Relaxed structures from a DFT study of the aqueous cleavage of the Si-O bond of Si(OSiH3)(OH)F-OSiH3 (a cluster model of SiO2) by HF; 3 further explicit waters

They can include metastable forms and fragments. Learned potentials proposed many of the starting structures.

The reactants' complex (2 F, 14 H, 6 O and 3 Si atoms, singlet), relaxed in B3LYP-D4 in a continuum of water:
25
pbc="F F F"
O 1.021 1.123 -1.274
Si 1.622 0.7 0.167
F 3.178 1.108 0.209
O 1.553 -0.887 0.403
Si 1.118 -2.271 1.188
O 0.913 1.548 1.331
Si -0.244 1.969 2.426
F -1.115 -2.147 -1.491
O -1.636 1.904 -0.98
O 0.627 -0.753 -3.045
O -2.271 -0.545 -0.125
H 0.929 0.414 -1.987
H 2.019 -2.466 2.349
H 1.261 -3.401 0.246
H -0.281 -2.156 1.658
H -1.3 0.93 2.453
H -0.821 3.274 2.035
H 0.394 2.074 3.757
H -1.985 -0.595 0.801
H -0.688 1.762 -1.2
H -2.066 2.123 -1.821
H 1.415 -1.288 -3.23
H 0.021 -1.346 -2.547
H -2.063 0.386 -0.43
H -1.598 -1.459 -0.891

The products' complex (2 F, 14 H, 6 O and 3 Si atoms, singlet), relaxed in B3LYP-D4 in a continuum of water:
25
pbc="F F F"
O -1.59 1.031 1.309
Si -2.077 -0.354 0.665
F -3.676 -0.422 0.616
O -1.498 -0.652 -0.783
Si -1.184 -1.052 -2.351
O 1.761 -0.424 0.461
Si 1.944 -2.061 0.306
F -1.678 -1.524 1.678
O -0.768 2.855 -0.296
O 0.854 0.761 2.668
O 1.203 1.442 -1.456
H 1.448 0.753 -0.79
H -2.118 -2.126 -2.761
H 0.211 -1.531 -2.443
H -1.381 0.145 -3.196
H 2.724 -2.608 1.447
H 2.677 -2.283 -0.961
H 0.636 -2.759 0.249
H 0.003 2.409 -0.742
H -1.286 1.793 0.697
H -0.396 3.62 0.169
H 0.787 0.187 3.447
H -0.071 0.905 2.374
H 2.023 1.927 -1.633
H 1.451 -0.031 1.326

An intermediate (2 F, 14 H, 6 O and 3 Si atoms, singlet), relaxed in B3LYP-D4 in a continuum of water:
25
pbc="F F F"
O 1.279 -1.368 0.277
Si 0.161 -0.294 0.93
F 1.461 0.52 1.769
O -0.193 1.138 0.121
Si 0.439 2.663 0.295
O -0.599 -0.604 2.375
Si -0.271 -0.245 3.948
F -1.055 -1.095 0.072
O 0.947 -2.359 -2.175
O -1.724 0.789 -2.119
O -0.917 -1.228 -3.373
H 2.196 -1.2 0.539
H 1.872 2.71 -0.074
H -0.324 3.519 -0.645
H 0.251 3.172 1.673
H -0.209 1.22 4.173
H -1.384 -0.803 4.755
H 0.999 -0.865 4.398
H -1.203 0.897 -1.283
H -1.252 -0.381 -2.844
H 1.785 -2.235 -2.649
H -0.118 -1.7 -2.847
H -1.576 1.601 -2.629
H 1.093 -1.99 -1.258
H -1.656 -1.86 -3.43

An intermediate (2 F, 14 H, 6 O and 3 Si atoms, singlet), relaxed in B3LYP-D4 in a continuum of water:
25
pbc="F F F"
O -1.661 -0.69 -0.153
Si -1.393 0.94 0.004
F -2.905 1.363 -0.609
O -0.561 1.817 -1.112
Si -0.875 2.749 -2.441
O 0.28 0.502 0.702
Si 1.773 0.932 0.027
F -1.733 1.625 1.442
O 1.291 -3.169 1.627
O 0.214 -2.613 -0.807
O 0.276 -0.961 2.712
H 0.289 -0.105 1.575
H 0.437 3.186 -2.971
H -1.683 3.932 -2.066
H -1.592 1.958 -3.469
H 1.956 2.395 0.062
H 1.892 0.393 -1.341
H 2.757 0.277 0.918
H 0.862 -0.625 3.409
H -2.531 -0.927 -0.508
H 0.933 -3.028 0.712
H -0.438 -1.901 -0.607
H 0.835 -2.219 -1.438
H 0.673 -1.827 2.406
H 0.903 -4.004 1.928
